Relaxed crystal structures

K2CaP4O12 (I-4), relaxed in r2SCAN:
{"group": "I-4", "cell": {"a": 7.586, "c": 9.48}, "sites": [["K", "2b", 0, 0, 0.5], ["K", "2d", 0, 0.5, 0.75], ["Ca", "2c", 0, 0.5, 0.25], ["P", "8g", 0.2114, 0.1519, 0.035], ["O", "8g", 0.184, 0.9451, 0.0763], ["O", "8g", 0.1827, 0.2522, 0.1672], ["O", "8g", 0.3834, 0.1672, 0.9612]]}

K2CaP4O12 (I-4), relaxed in r2SCAN:
{"group": "I-4", "cell": {"a": 7.348, "c": 9.876}, "sites": [["K", "4e", 0, 0, 0.3276], ["Ca", "2c", 0, 0.5, 0.25], ["P", "8g", 0.2165, 0.1628, 0.0349], ["O", "8g", 0.1943, 0.9487, 0.0701], ["O", "8g", 0.1785, 0.2575, 0.1653], ["O", "8g", 0.3886, 0.1947, 0.9606]]}

KBePO4 (R3), relaxed in r2SCAN:
{"group": "R3", "cell": {"a": 4.958, "c": 12.619}, "sites": [["K", "3a", 0, 0, 0.479], ["Be", "3a", 0, 0, 0.2417], ["P", "3a", 0, 0, -0.0084], ["O", "3a", 0, 0, 0.1129], ["O", "9b", 0.2426, 0.3238, 0.9518]]}

KLiP2O6 (C2), relaxed in r2SCAN:
{"group": "C2", "cell": {"a": 6.487, "b": 9.77, "c": 4.4, "beta": 100.83}, "sites": [["K", "2b", 0, 0.702, 0.5], ["Li", "2a", 0, 0.2998, 0], ["P", "4c", 0.1542, 0.0239, 0.8076], ["O", "2a", 0, 0.9459, 0], ["O", "2b", 0, 0.074, 0.5], ["O", "4c", 0.2304, 0.1538, 0.9663], ["O", "4c", 0.3017, 0.9199, 0.7274]]}

K2P4O11 (C2), relaxed in r2SCAN:
{"group": "C2", "cell": {"a": 20.827, "b": 4.327, "c": 6.543, "beta": 107.48}, "sites": [["K", "4c", 0.1765, 0.136, 0.6762], ["P", "4c", 0.0646, 0.035, 0.1674], ["P", "4c", 0.1527, 0.5063, 0.1202], ["O", "2a", 0, 0.8871, 0], ["O", "4c", 0.0543, 0.1777, 0.356], ["O", "4c", 0.0914, 0.2581, 0.0197], ["O", "4c", 0.1139, 0.7551, 0.2279], ["O", "4c", 0.1693, 0.6432, 0.9358], ["O", "4c", 0.2032, 0.359, 0.3022]]}

K2P4O11 (Fdd2), relaxed in r2SCAN:
{"group": "Fdd2", "cell": {"a": 18.029, "b": 28.704, "c": 4.274}, "sites": [["K", "16b", 0.9594, 0.1523, 0.22], ["P", "16b", 0.92, 0.9985, 0.0875], ["P", "16b", 0.8685, 0.0596, 0.5859], ["O", "8a", 0, 0, 0.9272], ["O", "16b", 0.8996, 0.9538, 0.2227], ["O", "16b", 0.9267, 0.0405, 0.3218], ["O", "16b", 0.8672, 0.014, 0.8175], ["O", "16b", 0.9067, 0.0988, 0.7391], ["O", "16b", 0.7935, 0.0631, 0.4514]]}

K2P4O11 (Pba2), relaxed in r2SCAN:
{"group": "Pba2", "cell": {"a": 10.583, "b": 11.4, "c": 4.349}, "sites": [["K", "4c", 0.9239, 0.3157, 0.06], ["P", "4c", 0.8711, 0.9627, -0.0821], ["P", "4c", 0.7513, 0.0955, 0.4232], ["O", "2a", 0, 0, 0.7546], ["O", "4c", 0.8678, 0.8439, 0.0408], ["O", "4c", 0.8584, 0.0636, 0.1611], ["O", "4c", 0.7711, -0.0164, 0.6598], ["O", "4c", 0.8005, 0.2032, 0.5657], ["O", "4c", 0.6252, 0.0759, 0.2903]]}

K2P4O11 (C2), relaxed in PBEsol:
{"group": "C2", "cell": {"a": 13.882, "b": 4.402, "c": 11.394, "beta": 127.09}, "sites": [["K", "4c", 0.305, 0.227, 0.3551], ["P", "4c", 0.9316, 0.1546, 0.0577], ["P", "4c", 0.0403, 0.6642, 0.2764], ["O", "2a", 0, 0.9937, 0], ["O", "4c", 0.8117, 0.2694, -0.0603], ["O", "4c", 0.0293, 0.3982, 0.1673], ["O", "4c", 0.9332, 0.8974, 0.1542], ["O", "4c", 0.1621, 0.7973, 0.3467], ["O", "4c", 0.0002, 0.5483, 0.3628]]}
